Relaxed surfaces of AlBO3 (C2/m)

Miller indices refer to the conventional cell with roughly a = 4.5 Å, b = 7.9 Å, c = 4.5 Å, beta = 111.3°. A slab's termination, or an adsorbate's site, needn't be the most stable one. Unless it was free, the lattice is the bulk crystal's, which may come from another functional.

A (20-1) slab (10 Al, 10 B and 30 O atoms), relaxed in r2SCAN:
50
Lattice="5.8097 0 0 -0.4534 5.792 0 0 0 24.3337" pbc="T T F"
O 1.195 0.544 6.675
O 4.908 4.558 6.675
B 5.736 0.068 6.779
O 4.667 1.057 7.004
O 2.891 2.699 7.026
Al 2.779 0.828 7.385
Al 4.747 2.957 7.385
B 1.993 3.53 7.64
O 0.773 3.009 8.062
O 2.417 4.786 8.062
O 2.772 1.192 9.223
O 4.384 2.935 9.223
O 0.307 5.088 9.518
Al 0.27 3.219 9.834
Al 2.168 5.271 9.834
B 3.326 2.297 9.928
B 5.661 0.137 10.079
O 0.231 1.418 10.456
O 2.277 3.266 10.455
O 3.961 5.451 10.456
O 3.752 1.903 11.503
O 0.006 3.721 11.62
O 1.647 5.495 11.62
B 2.691 2.884 12.01
Al -0.085 1.991 12.167
Al 3.365 5.721 12.167
B 0.59 4.828 12.324
O 1.634 2.216 12.714
O 3.274 3.99 12.714
O 5.791 0.017 12.83
O 3.503 0.502 13.877
O 5.129 2.26 13.877
O 1.003 4.445 13.879
B 3.882 1.782 14.254
B -0.046 5.415 14.406
Al 1.112 2.441 14.5
Al 3.01 4.493 14.5
O 2.973 2.623 14.815
O 0.962 0.728 15.11
O 4.706 4.777 15.11
O 0.863 2.926 16.271
O 2.507 4.703 16.271
B 1.288 4.182 16.694
Al 0.955 1.092 16.949
Al 4.343 4.755 16.949
O 4.877 0.863 17.33
O 0.389 5.013 17.307
B 3.807 1.852 17.555
O 2.538 1.376 17.658
O 4.182 3.154 17.658
